Relaxed structures: I4/mmm Ba2SnO4(001) on Pm-3m BaSnO3(100)

1 cell of Ba2SnO4(001) on 1 of BaSnO3(100), with [100] along [010]; the film is strained by −0.5% and −0.5% in the plane and +0.6% along its normal. The learned potential PET-MAD placed the film on the substrate, for up to three pairs of terminations. DFT then relaxed up to 6 Å on each side of the interface, with the rest of the substrate held and the rest of the film rigid, and the same atoms of each slab alone.

The interface (11 Ba, 27 O and 8 Sn atoms), relaxed in r2SCAN+rVV10:
46
Lattice="4.1233 0 0 0 4.1233 0 0 0 51.2" pbc="T T F"
O 2.059 2.06 6.597
Ba 0.001 4.122 6.721
Sn 2.061 2.059 8.636
O 0 2.06 8.657
O 2.062 4.122 8.658
O 2.061 2.062 10.707
Ba 4.121 4.12 10.736
O 2.062 0 12.77
O 0 2.062 12.77
Sn 2.062 2.062 12.77
Ba 0 0 14.832
O 2.062 2.062 14.832
O 2.062 0 16.893
O 0 2.062 16.893
Sn 2.062 2.062 16.893
Ba 0 0 18.955
O 2.062 2.062 18.955
O 2.063 0.001 21.013
O 0 2.062 21.013
Sn 2.062 2.062 21.012
Ba 0 0.001 23.07
O 2.062 2.063 23.072
O 2.063 0.002 25.127
O 0.001 2.063 25.127
Sn 2.063 2.063 25.13
Ba 0.001 0.002 27.172
O 2.063 2.064 27.189
O 2.064 0.003 29.233
O 0.002 2.064 29.233
Sn 2.063 2.064 29.26
Ba 0.001 0.002 31.182
O 2.063 2.065 31.317
O 0.002 0.002 33.824
Ba 2.064 2.064 33.943
Sn 0.002 0.002 35.903
O 2.064 0.002 35.903
O 0.004 2.064 35.902
Ba 2.064 2.064 37.862
O 0.002 0.002 37.981
O 2.063 2.068 40.489
Ba 4.122 0.002 40.611
O 2.063 0.004 42.564
O 0.001 2.065 42.564
Sn 2.062 2.066 42.566
Ba 0.002 0.002 44.519
O 2.06 2.067 44.61

The strained slab of I4/mmm Ba2SnO4(001) alone (6 Ba, 12 O and 3 Sn atoms), relaxed in r2SCAN+rVV10:
21
Lattice="4.1233 0 0 0 4.1233 0 0 0 30.72" pbc="T T F"
O 2.064 2.066 6.647
Ba 0.003 0.004 6.753
O 2.064 0.004 8.695
O 0.003 2.066 8.695
Sn 2.064 2.066 8.692
Ba 0.002 0.004 10.656
O 2.064 2.066 10.768
O 0.003 0.004 13.283
Ba 2.065 2.065 13.402
Sn 0.004 0.004 15.362
O 2.065 0.003 15.362
O 0.005 2.065 15.361
Ba 2.065 2.065 17.321
O 0.003 0.004 17.44
O 2.064 2.07 19.948
Ba 0 0.003 20.07
O 2.064 0.005 22.023
O 0.002 2.066 22.023
Sn 2.063 2.067 22.025
Ba 0.004 0.004 23.978
O 2.061 2.068 24.069

The interface (11 Ba, 27 O and 8 Sn atoms), relaxed in r2SCAN+rVV10:
46
Lattice="4.1233 0 0 0 4.1233 0 0 0 51.84" pbc="T T F"
Sn 2.06 2.06 6.701
O 4.122 2.059 6.683
O 2.064 4.122 6.683
O 2.062 2.061 8.728
Ba 4.122 4.12 8.674
O 0.001 2.061 10.784
Sn 2.062 2.06 10.79
O 2.064 4.122 10.784
Ba 0 0 12.844
O 2.062 2.062 12.844
O 2.062 0 14.906
O 0 2.062 14.906
Sn 2.062 2.062 14.906
Ba 0 0 16.967
O 2.062 2.062 16.967
O 2.062 0 19.029
O 0 2.062 19.029
Sn 2.062 2.062 19.029
Ba 4.123 0 21.071
O 2.062 2.062 21.086
O 2.062 0.001 23.133
O 0.001 2.062 23.133
Sn 2.062 2.062 23.158
Ba 0 0.001 25.08
O 2.063 2.063 25.216
O 0.003 0.001 27.723
Ba 2.063 2.062 27.845
Sn 0.003 0.001 29.792
O 2.064 0 29.795
O 0.003 2.063 29.795
Ba 2.064 2.062 31.748
O 0.003 0.002 31.865
O 2.064 2.062 34.378
Ba 0.003 0.001 34.497
O 2.066 0 36.456
O 0.003 2.062 36.457
Sn 2.065 2.062 36.456
Ba 0.003 0.001 38.416
O 2.064 2.062 38.535
O 0.003 0.005 41.043
Ba 2.061 2.062 41.164
Sn 0.001 0.002 43.119
O 2.063 0.001 43.118
O 0.002 2.064 43.117
Ba 2.065 2.062 45.073
O 4.123 0.004 45.163
